Relaxed structures: amorphous Hf2Tm2O7 on 4H-SiC

The learned potential PET-MAD made the insulator by melting and quenching. DFT then relaxed each cell, the stacks only partly.

A periodic stack with two interfaces, and hydrogen caps where the channel is cut (C120H24Hf16O68Si120Tm16), relaxed in r2SCAN:
364
Lattice="9.2284 5.328 0 -9.2284 5.328 0 0 0 43.9176" pbc="T T T"
Si -1.569 2.711 0.003
Si -6.168 5.322 0.011
Si 0.02 5.324 0.04
Si -4.611 2.671 0.091
Si -3.135 5.318 0.068
Si 0.012 10.582 0.051
C 4.632 4.444 0.547
C -0.029 1.748 0.598
C 3.048 1.772 0.608
C 1.562 4.424 0.584
C -1.55 4.475 0.645
C -3.101 7.114 0.568
C 0.008 7.1 0.629
C 3.073 7.092 0.613
C -1.532 9.725 0.634
C 1.557 9.743 0.641
C -3.075 1.788 0.663
C -4.646 4.44 0.682
Si -3.075 1.776 2.527
Si -0.006 1.768 2.504
Si 3.07 1.775 2.502
Si -4.622 4.441 2.545
Si -1.541 4.447 2.525
Si 1.549 4.436 2.498
Si 4.616 4.44 2.475
Si -3.079 7.111 2.492
Si 0.001 7.106 2.512
Si 3.072 7.097 2.509
Si -1.539 9.755 2.516
Si 1.544 9.761 2.522
C -1.538 0.888 3.142
C 1.538 0.888 3.142
C -6.152 3.552 3.142
C -3.076 3.552 3.142
C 0 3.552 3.142
C 3.076 3.552 3.142
C 6.152 3.552 3.142
C -4.614 6.216 3.142
C -1.538 6.216 3.142
C 1.538 6.216 3.142
C 4.614 6.216 3.142
C 0 8.88 3.142
Si -1.538 0.888 5.036
Si 1.538 0.888 5.036
Si -6.152 3.552 5.036
Si -3.076 3.552 5.036
Si 0 3.552 5.036
Si 3.076 3.552 5.036
Si 6.152 3.552 5.036
Si -4.614 6.216 5.036
Si -1.538 6.216 5.036
Si 1.538 6.216 5.036
Si 4.614 6.216 5.036
Si 0 8.88 5.036
C -3.076 1.776 5.666
C 0 1.776 5.666
C 3.076 1.776 5.666
C -7.69 4.44 5.666
C -4.614 4.44 5.666
C -1.538 4.44 5.666
C 1.538 4.44 5.666
C 4.614 4.44 5.666
C 7.69 4.44 5.666
C -3.076 7.104 5.666
C 0 7.104 5.666
C 3.076 7.104 5.666
Si -3.076 1.776 7.554
Si 0 1.776 7.554
Si 3.076 1.776 7.554
Si -7.69 4.44 7.554
Si -4.614 4.44 7.554
Si -1.538 4.44 7.554
Si 1.538 4.44 7.554
Si 4.614 4.44 7.554
Si 7.69 4.44 7.554
Si -3.076 7.104 7.554
Si 0 7.104 7.554
Si 3.076 7.104 7.554
C 0 0 8.178
C -4.614 2.664 8.178
C -1.538 2.664 8.178
C 1.538 2.664 8.178
C 4.614 2.664 8.178
C -6.152 5.328 8.178
C -3.076 5.328 8.178
C 0 5.328 8.178
C 3.076 5.328 8.178
C 6.152 5.328 8.178
C -1.538 7.992 8.178
C 1.538 7.992 8.178
Si 0 0 10.071
Si -4.614 2.664 10.071
Si -1.538 2.664 10.071
Si 1.538 2.664 10.071
Si 4.614 2.664 10.071
Si -6.152 5.328 10.071
Si -3.076 5.328 10.071
Si 0 5.328 10.071
Si 3.076 5.328 10.071
Si 6.152 5.328 10.071
Si -1.538 7.992 10.071
Si 1.538 7.992 10.071
C -3.076 1.776 10.702
C 0 1.776 10.702
C 3.076 1.776 10.702
C -7.69 4.44 10.702
C -4.614 4.44 10.702
C -1.538 4.44 10.702
C 1.538 4.44 10.702
C 4.614 4.44 10.702
C 7.69 4.44 10.702
C -3.076 7.104 10.702
C 0 7.104 10.702
C 3.076 7.104 10.702
H -3.076 1.776 11.772
H 0 1.776 11.772
H 3.076 1.776 11.772
H -7.69 4.44 11.772
H -4.614 4.44 11.772
H -1.538 4.44 11.772
H 1.538 4.44 11.772
H 4.614 4.44 11.772
H 7.69 4.44 11.772
H -3.076 7.104 11.772
H 0 7.104 11.772
H 3.076 7.104 11.772
H -3.076 1.776 15.632
H 0 1.776 15.632
H 3.076 1.776 15.632
H -7.69 4.44 15.632
H -4.614 4.44 15.632
H -1.538 4.44 15.632
H 1.538 4.44 15.632
H 4.614 4.44 15.632
H 7.69 4.44 15.632
H -3.076 7.104 15.632
H 0 7.104 15.632
H 3.076 7.104 15.632
C -3.076 1.776 16.702
C 0 1.776 16.702
C 3.076 1.776 16.702
C -7.69 4.44 16.702
C -4.614 4.44 16.702
C -1.538 4.44 16.702
C 1.538 4.44 16.702
C 4.614 4.44 16.702
C 7.69 4.44 16.702
C -3.076 7.104 16.702
C 0 7.104 16.702
C 3.076 7.104 16.702
Si 0 0 17.333
Si -4.614 2.664 17.333
Si -1.538 2.664 17.333
Si 1.538 2.664 17.333
Si 4.614 2.664 17.333
Si -6.152 5.328 17.333
Si -3.076 5.328 17.333
Si 0 5.328 17.333
Si 3.076 5.328 17.333
Si 6.152 5.328 17.333
Si -1.538 7.992 17.333
Si 1.538 7.992 17.333
C 0 0 19.227
C -4.614 2.664 19.227
C -1.538 2.664 19.227
C 1.538 2.664 19.227
C 4.614 2.664 19.227
C -6.152 5.328 19.227
C -3.076 5.328 19.227
C 0 5.328 19.227
C 3.076 5.328 19.227
C 6.152 5.328 19.227
C -1.538 7.992 19.227
C 1.538 7.992 19.227
Si -3.076 1.776 19.85
Si 0 1.776 19.85
Si 3.076 1.776 19.85
Si -7.69 4.44 19.85
Si -4.614 4.44 19.85
Si -1.538 4.44 19.85
Si 1.538 4.44 19.85
Si 4.614 4.44 19.85
Si 7.69 4.44 19.85
Si -3.076 7.104 19.85
Si 0 7.104 19.85
Si 3.076 7.104 19.85
C -3.076 1.776 21.738
C 0 1.776 21.738
C 3.076 1.776 21.738
C -7.69 4.44 21.738
C -4.614 4.44 21.738
C -1.538 4.44 21.738
C 1.538 4.44 21.738
C 4.614 4.44 21.738
C 7.69 4.44 21.738
C -3.076 7.104 21.738
C 0 7.104 21.738
C 3.076 7.104 21.738
Si -1.538 0.888 22.369
Si 1.538 0.888 22.369
Si -6.152 3.552 22.369
Si -3.076 3.552 22.369
Si 0 3.552 22.369
Si 3.076 3.552 22.369
Si 6.152 3.552 22.369
Si -4.614 6.216 22.369
Si -1.538 6.216 22.369
Si 1.538 6.216 22.369
Si 4.614 6.216 22.369
Si 0 8.88 22.369
C -1.538 0.888 24.262
C 1.538 0.888 24.262
C -6.152 3.552 24.262
C -3.076 3.552 24.262
C 0 3.552 24.262
C 3.076 3.552 24.262
C 6.152 3.552 24.262
C -4.614 6.216 24.262
C -1.538 6.216 24.262
C 1.538 6.216 24.262
C 4.614 6.216 24.262
C 0 8.88 24.262
Si -0.001 1.774 24.898
Si 3.076 1.776 24.873
Si -7.69 4.444 24.915
Si -4.612 4.432 24.912
Si -1.541 4.444 24.883
Si 1.537 4.437 24.869
Si 4.622 4.445 24.89
Si -3.068 7.102 24.897
Si -0.002 7.106 24.908
Si 3.068 7.106 24.888
Si 6.151 7.095 24.889
Si -1.53 9.77 24.893
C 1.539 4.428 26.731
C -6.141 7.109 26.742
C -0.007 1.787 26.804
C -4.602 4.415 26.834
C -7.681 4.464 26.819
C -1.545 4.455 26.765
C 4.642 4.454 26.796
C -3.057 7.113 26.818
C -0.006 7.107 26.81
C 3.045 7.1 26.761
C 6.151 7.081 26.775
C -1.507 9.777 26.777
Si 4.612 2.67 27.346
Si 3.061 5.32 27.341
Si -1.567 2.679 27.361
Si 1.555 2.665 27.361
Si -6.134 5.344 27.426
Si -3.065 5.332 27.421
Si 0.011 5.309 27.382
Si 6.211 5.32 27.432
Si 4.582 7.916 27.409
Si -1.509 8.032 27.434
Si 0.011 0.016 27.464
Si 1.529 8.018 27.46
O 1.606 2.632 29.013
O 4.612 2.668 29.016
O -1.697 2.797 28.996
O 0.087 5.181 29.009
O 3.014 5.261 28.974
O -6.044 5.523 29.039
O 4.582 7.714 29.033
O 6.339 5.238 29.108
O -3.041 5.364 29.128
O 9.131 5.369 29.106
O 1.47 8.012 29.066
O -1.567 8.19 29.112
Tm -3.354 3.494 30.138
Tm 1.578 6.285 30.231
Hf -6.198 7.071 30.299
Tm -2.959 7.209 30.338
Tm -0.056 3.387 30.375
Tm 4.589 4.832 30.396
Hf 7.918 4.685 30.542
O 4.559 2.834 31.398
O 1.569 2.413 31.581
O -1.93 3.078 31.612
O 0.459 5.017 31.577
O 3.152 5.7 31.584
O -6.106 5.644 31.713
O 6.321 5.405 31.758
O -1.886 8.412 31.761
O -0.198 0.342 32.104
Tm 2.034 4.325 32.805
Tm -1.8 1.552 32.996
Hf -7.469 6.05 33.007
Hf 6.145 3.936 33.487
O 4.06 4.11 33.919
O 1.647 9.527 33.991
O 1.661 5.99 34.071
O 1.676 2.475 34.188
O 6.005 5.864 34.463
O -5.766 5.981 34.535
Tm 0.588 7.72 34.545
O -1.351 8.928 34.521
O -4.659 2.905 34.737
O -1.433 2.622 34.822
O -3.513 7.792 34.928
Tm 3.505 5.98 35.12
Hf 3.676 2.53 35.278
Hf -6.059 4.157 35.331
Hf -3.099 2.203 35.889
Tm 0.426 2.863 35.962
O 2.228 7.788 36.053
O 2.657 4.157 36.183
O -0.295 7.067 36.319
Hf -2.03 8.274 36.401
O 1.206 1.158 36.787
O 5.913 4.291 37.117
O 4.416 6.602 37.085
O -3.318 3.842 37.154
O -5.071 7.5 37.2
O -0.521 4.266 37.276
O -1.75 1.683 37.362
O -6.137 4.503 37.385
O -0.728 9.644 37.406
O -2.246 6.728 37.868
Tm 3.848 4.212 38.047
Tm -4.212 5.721 38.021
Hf -0.234 6.085 38.035
Hf 2.97 7.774 38.143
Hf -8.24 5.22 38.277
Hf 6.967 5.366 38.513
Hf -1.915 3.399 38.637
O 1.898 6.067 38.611
O 1.515 8.826 39.299
O 5.259 4.978 39.489
O 1.19 1.209 39.802
O -2.279 1.784 39.83
O 2.775 3.574 39.832
O -0.45 4.393 39.763
O -3.085 4.66 39.763
O -5.309 5.906 39.844
O 4.136 8.051 39.765
O -0.324 6.985 39.926
O -0.802 10.189 39.854
Tm 1.511 5.07 40.689
Hf 2.89 1.926 40.928
Hf -4.714 4.335 41.047
Hf 0.126 8.682 40.962
Tm -1.621 5.727 41.119
Tm 4.963 6.313 41.064
Tm -0.554 1.41 41.173
O 1.389 2.562 42.223
O 4.339 2.581 42.206
O 3.142 5.455 42.165
O -1.405 7.834 42.208
O 1.5 7.994 42.244
O -1.559 2.865 42.32
O -6.123 5.324 42.254
O -3.323 5.254 42.336
O 0.08 5.315 42.319
O 6.413 5.51 42.309
O 0.064 10.385 42.33
O -4.604 2.76 42.363
Si 4.567 2.66 43.824
Si 3.101 5.342 43.834
Si 1.497 2.639 43.898
Si 6.214 5.347 43.911
Si -1.53 7.96 43.873
Si 1.546 7.976 43.894

A periodic stack with two interfaces, and hydrogen caps where the channel is cut (C120H24Hf16O68Si120Tm16), relaxed in r2SCAN:
364
Lattice="9.2284 5.328 0 -9.2284 5.328 0 0 0 43.6727" pbc="T T T"
Si -1.527 2.636 0.026
Si 1.489 2.634 0.015
Si -0.027 5.314 0.009
Si 6.213 5.325 0.013
Si 0.015 10.613 0.032
Si 4.612 7.94 0.062
C -0.018 1.737 0.649
C 3.072 1.785 0.614
C -4.624 4.416 0.597
C -1.544 4.407 0.618
C 1.512 4.422 0.617
C 4.646 4.43 0.58
C 3.082 7.045 0.636
C -3.071 7.051 0.592
C 0.006 7.091 0.613
C 6.172 7.09 0.645
C -1.528 9.747 0.649
C 1.557 9.753 0.615
Si -3.07 1.773 2.528
Si -0.004 1.768 2.526
Si 3.076 1.777 2.498
Si -7.686 4.438 2.505
Si -4.617 4.44 2.499
Si -1.541 4.434 2.515
Si 1.534 4.441 2.51
Si 4.622 4.439 2.494
Si -3.077 7.089 2.493
Si 0.002 7.101 2.502
Si 3.074 7.089 2.517
Si -1.537 9.764 2.522
C -1.538 0.888 3.142
C 1.538 0.888 3.142
C -6.152 3.552 3.142
C -3.076 3.552 3.142
C 0 3.552 3.142
C 3.076 3.552 3.142
C 6.152 3.552 3.142
C -4.614 6.216 3.142
C -1.538 6.216 3.142
C 1.538 6.216 3.142
C 4.614 6.216 3.142
C 0 8.88 3.142
Si -1.538 0.888 5.036
Si 1.538 0.888 5.036
Si -6.152 3.552 5.036
Si -3.076 3.552 5.036
Si 0 3.552 5.036
Si 3.076 3.552 5.036
Si 6.152 3.552 5.036
Si -4.614 6.216 5.036
Si -1.538 6.216 5.036
Si 1.538 6.216 5.036
Si 4.614 6.216 5.036
Si 0 8.88 5.036
C -3.076 1.776 5.666
C 0 1.776 5.666
C 3.076 1.776 5.666
C -7.69 4.44 5.666
C -4.614 4.44 5.666
C -1.538 4.44 5.666
C 1.538 4.44 5.666
C 4.614 4.44 5.666
C 7.69 4.44 5.666
C -3.076 7.104 5.666
C 0 7.104 5.666
C 3.076 7.104 5.666
Si -3.076 1.776 7.554
Si 0 1.776 7.554
Si 3.076 1.776 7.554
Si -7.69 4.44 7.554
Si -4.614 4.44 7.554
Si -1.538 4.44 7.554
Si 1.538 4.44 7.554
Si 4.614 4.44 7.554
Si 7.69 4.44 7.554
Si -3.076 7.104 7.554
Si 0 7.104 7.554
Si 3.076 7.104 7.554
C 0 0 8.178
C -4.614 2.664 8.178
C -1.538 2.664 8.178
C 1.538 2.664 8.178
C 4.614 2.664 8.178
C -6.152 5.328 8.178
C -3.076 5.328 8.178
C 0 5.328 8.178
C 3.076 5.328 8.178
C 6.152 5.328 8.178
C -1.538 7.992 8.178
C 1.538 7.992 8.178
Si 0 0 10.071
Si -4.614 2.664 10.071
Si -1.538 2.664 10.071
Si 1.538 2.664 10.071
Si 4.614 2.664 10.071
Si -6.152 5.328 10.071
Si -3.076 5.328 10.071
Si 0 5.328 10.071
Si 3.076 5.328 10.071
Si 6.152 5.328 10.071
Si -1.538 7.992 10.071
Si 1.538 7.992 10.071
C -3.076 1.776 10.702
C 0 1.776 10.702
C 3.076 1.776 10.702
C -7.69 4.44 10.702
C -4.614 4.44 10.702
C -1.538 4.44 10.702
C 1.538 4.44 10.702
C 4.614 4.44 10.702
C 7.69 4.44 10.702
C -3.076 7.104 10.702
C 0 7.104 10.702
C 3.076 7.104 10.702
H -3.076 1.776 11.772
H 0 1.776 11.772
H 3.076 1.776 11.772
H -7.69 4.44 11.772
H -4.614 4.44 11.772
H -1.538 4.44 11.772
H 1.538 4.44 11.772
H 4.614 4.44 11.772
H 7.69 4.44 11.772
H -3.076 7.104 11.772
H 0 7.104 11.772
H 3.076 7.104 11.772
H -3.076 1.776 15.632
H 0 1.776 15.632
H 3.076 1.776 15.632
H -7.69 4.44 15.632
H -4.614 4.44 15.632
H -1.538 4.44 15.632
H 1.538 4.44 15.632
H 4.614 4.44 15.632
H 7.69 4.44 15.632
H -3.076 7.104 15.632
H 0 7.104 15.632
H 3.076 7.104 15.632
C -3.076 1.776 16.702
C 0 1.776 16.702
C 3.076 1.776 16.702
C -7.69 4.44 16.702
C -4.614 4.44 16.702
C -1.538 4.44 16.702
C 1.538 4.44 16.702
C 4.614 4.44 16.702
C 7.69 4.44 16.702
C -3.076 7.104 16.702
C 0 7.104 16.702
C 3.076 7.104 16.702
Si 0 0 17.333
Si -4.614 2.664 17.333
Si -1.538 2.664 17.333
Si 1.538 2.664 17.333
Si 4.614 2.664 17.333
Si -6.152 5.328 17.333
Si -3.076 5.328 17.333
Si 0 5.328 17.333
Si 3.076 5.328 17.333
Si 6.152 5.328 17.333
Si -1.538 7.992 17.333
Si 1.538 7.992 17.333
C 0 0 19.227
C -4.614 2.664 19.227
C -1.538 2.664 19.227
C 1.538 2.664 19.227
C 4.614 2.664 19.227
C -6.152 5.328 19.227
C -3.076 5.328 19.227
C 0 5.328 19.227
C 3.076 5.328 19.227
C 6.152 5.328 19.227
C -1.538 7.992 19.227
C 1.538 7.992 19.227
Si -3.076 1.776 19.85
Si 0 1.776 19.85
Si 3.076 1.776 19.85
Si -7.69 4.44 19.85
Si -4.614 4.44 19.85
Si -1.538 4.44 19.85
Si 1.538 4.44 19.85
Si 4.614 4.44 19.85
Si 7.69 4.44 19.85
Si -3.076 7.104 19.85
Si 0 7.104 19.85
Si 3.076 7.104 19.85
C -3.076 1.776 21.738
C 0 1.776 21.738
C 3.076 1.776 21.738
C -7.69 4.44 21.738
C -4.614 4.44 21.738
C -1.538 4.44 21.738
C 1.538 4.44 21.738
C 4.614 4.44 21.738
C 7.69 4.44 21.738
C -3.076 7.104 21.738
C 0 7.104 21.738
C 3.076 7.104 21.738
Si -1.538 0.888 22.369
Si 1.538 0.888 22.369
Si -6.152 3.552 22.369
Si -3.076 3.552 22.369
Si 0 3.552 22.369
Si 3.076 3.552 22.369
Si 6.152 3.552 22.369
Si -4.614 6.216 22.369
Si -1.538 6.216 22.369
Si 1.538 6.216 22.369
Si 4.614 6.216 22.369
Si 0 8.88 22.369
C -1.538 0.888 24.262
C 1.538 0.888 24.262
C -6.152 3.552 24.262
C -3.076 3.552 24.262
C 0 3.552 24.262
C 3.076 3.552 24.262
C 6.152 3.552 24.262
C -4.614 6.216 24.262
C -1.538 6.216 24.262
C 1.538 6.216 24.262
C 4.614 6.216 24.262
C 0 8.88 24.262
Si -3.076 1.778 24.897
Si -0.01 1.778 24.888
Si -7.688 4.443 24.887
Si -4.604 4.438 24.911
Si -1.545 4.45 24.897
Si 1.547 4.443 24.886
Si 4.615 4.441 24.879
Si 7.692 4.441 24.887
Si -6.158 7.099 24.881
Si -3.079 7.107 24.898
Si -0.006 7.104 24.883
Si 3.079 7.115 24.902
C -3.079 1.782 26.796
C -0.036 1.806 26.783
C 3.048 1.767 26.753
C -4.58 4.448 26.824
C -7.685 4.461 26.766
C -1.554 4.485 26.795
C 1.562 4.464 26.79
C 4.62 4.457 26.752
C 7.703 4.456 26.776
C -3.095 7.142 26.794
C -0.016 7.114 26.775
C 3.075 7.147 26.826
Si 1.525 2.669 27.348
Si 0.01 0.027 27.389
Si -1.577 2.713 27.414
Si 4.551 2.683 27.384
Si -6.13 5.319 27.425
Si 0.002 5.341 27.374
Si 6.165 5.322 27.392
Si 3.122 5.354 27.383
Si -1.552 8.016 27.394
Si 1.502 8.032 27.384
Si -4.587 2.68 27.459
Si -3.079 5.402 27.477
O 1.387 2.644 28.994
O 4.402 2.68 28.983
O -9.139 5.311 29.034
O -6.071 5.267 29.033
O 0.09 5.259 29.032
O 6.12 5.289 29.03
O 3.27 5.502 29.041
O 1.301 8.024 29.032
O -1.652 2.917 29.064
O -3.089 5.547 29.148
O -1.55 8.083 29.058
O -4.43 2.598 29.152
Hf -0.035 3.534 30.215
Hf 4.81 6.113 30.305
Tm 1.631 6.248 30.31
Hf -0.044 9.052 30.287
Tm -7.179 6.4 30.373
Tm -3.332 7.837 30.356
Tm -3.352 3.981 30.51
O 0.14 1.819 31.304
O 1.436 4.394 31.337
O -7.794 4.584 31.308
O 4.871 4.358 31.405
O 3.312 6.9 31.497
O -1.507 3.89 31.624
O 0.426 7.429 31.582
O -1.696 8.978 31.613
O 3.411 2.001 31.805
O 6.314 6.721 31.848
O -3.081 6.626 32.222
O -4.638 4.241 32.458
Tm 2.401 8.651 32.683
Hf -1.07 2.205 32.803
Tm 2.973 4.021 32.785
Hf 6.354 4.862 32.791
Hf -4.865 6.159 33.113
Tm -1.095 7.277 33.053
O 0.727 2.692 33.846
O -6.781 5.412 33.828
O 7.937 5.74 33.78
O 4.771 4.8 33.999
O 0.492 8.449 34.097
O 1.594 5.328 34.15
O -2.283 8.637 34.272
O -1.815 3.462 34.391
O 3.64 2.459 34.517
O 3.515 8.016 34.564
Hf -3.909 3.604 34.705
Hf 0.142 4.325 35.027
O -4.131 5.519 34.973
Hf 1.888 1.409 35.127
Tm 1.732 7.15 35.434
Hf -0.663 9.757 35.358
Hf 5.227 3.437 35.494
O -0.519 6.122 35.661
O 0.079 0.846 36.066
O 1.257 3.443 36.444
O 6.95 4.352 36.597
O -3.864 3.506 36.656
O 4.292 4.679 36.716
O 0.636 8.775 36.675
O -6.675 5.935 36.838
O -3.97 7.588 37.224
Tm -4.594 5.523 37.434
O 1.761 6.135 37.354
Hf 2.691 4.497 37.831
Tm -0.339 6.967 37.868
Tm 0.37 2.075 38.035
Tm -3.239 2.496 38.43
Hf 6.063 3.937 38.42
Hf 1.505 9.738 38.36
O 1.926 3.025 38.974
O -5.922 4.855 38.998
O -1.774 8.135 39.02
O 0.241 0.329 39.218
O 0.994 8.092 39.193
O -3.187 4.463 39.327
O 6.506 5.747 39.342
O -1.186 2.65 39.405
O 4.14 4.357 39.356
O -0.501 5.595 39.448
O 4.32 7.59 39.498
Hf -1.534 4.39 40.658
Hf -1.22 0.887 40.822
Tm -4.924 4.176 40.813
Tm 2.967 3.05 40.943
Tm 4.599 6.02 40.855
Tm 0.01 7.309 40.969
O -1.496 2.613 41.975
O -3.046 5.026 41.952
O 3.055 5.065 41.992
O -0.215 5.327 42.02
O -6.107 5.42 42.006
O 6.391 5.513 42.005
O -4.565 7.979 42.011
O 1.336 2.649 42.074
O 9.174 5.322 42.057
O 4.634 7.811 42.102
O 1.654 7.919 42.056
O -1.543 8.053 42.056
Si -6.161 5.349 43.624
Si -3.079 5.269 43.626
Si -4.582 7.96 43.629
Si 3.057 5.261 43.66
Si -1.55 7.984 43.661
Si 1.577 7.97 43.668
